Relaxed crystal structures

Sb4Se3 (R-3m), relaxed in r2SCAN+D4:
{"group": "R-3m", "cell": {"a": 4.116, "c": 41.122}, "sites": [["Sb", "6c", 0, 0, 0.1473], ["Sb", "6c", 0, 0, 0.2889], ["Se", "3a", 0, 0, 0], ["Se", "6c", 0, 0, 0.4144]]}

As4S3 (R-3m), relaxed in r2SCAN+D4:
{"group": "R-3m", "cell": {"a": 3.609, "c": 40.484}, "sites": [["As", "6c", 0, 0, 0.15], ["As", "6c", 0, 0, 0.2919], ["S", "3a", 0, 0, 0], ["S", "6c", 0, 0, 0.4082]]}

Sb4S3 (R-3m), relaxed in r2SCAN+D4:
{"group": "R-3m", "cell": {"a": 4.016, "c": 40.088}, "sites": [["Sb", "6c", 0, 0, 0.1464], ["Sb", "6c", 0, 0, 0.2901], ["S", "3a", 0, 0, 0], ["S", "6c", 0, 0, 0.4109]]}

Bi2Sb2S3 (R-3m), no spin, relaxed in r2SCAN+D4:
{"group": "R-3m", "cell": {"a": 4.102, "c": 40.366}, "sites": [["Sb", "6c", 0, 0, 0.1469], ["Bi", "6c", 0, 0, 0.2886], ["S", "3a", 0, 0, 0], ["S", "6c", 0, 0, 0.4127]]}

Sb4S3 (R-3m), relaxed in rev-vdW-DF2:
{"group": "R-3m", "cell": {"a": 4.061, "c": 38.586}, "sites": [["Sb", "6c", 0, 0, 0.1454], ["Sb", "6c", 0, 0, 0.2887], ["S", "3a", 0, 0, 0], ["S", "6c", 0, 0, 0.414]]}

Bi4S3 (R-3m), relaxed in rev-vdW-DF2:
{"group": "R-3m", "cell": {"a": 4.188, "c": 39.264}, "sites": [["Bi", "6c", 0, 0, 0.1434], ["Bi", "6c", 0, 0, 0.2886], ["S", "3a", 0, 0, 0], ["S", "6c", 0, 0, 0.4138]]}

Bi4Se3 (R-3m), relaxed in r2SCAN+D4:
{"group": "R-3m", "cell": {"a": 4.27, "c": 41.158}, "sites": [["Bi", "6c", 0, 0, 0.1458], ["Bi", "6c", 0, 0, 0.2882], ["Se", "3a", 0, 0, 0], ["Se", "6c", 0, 0, 0.415]]}
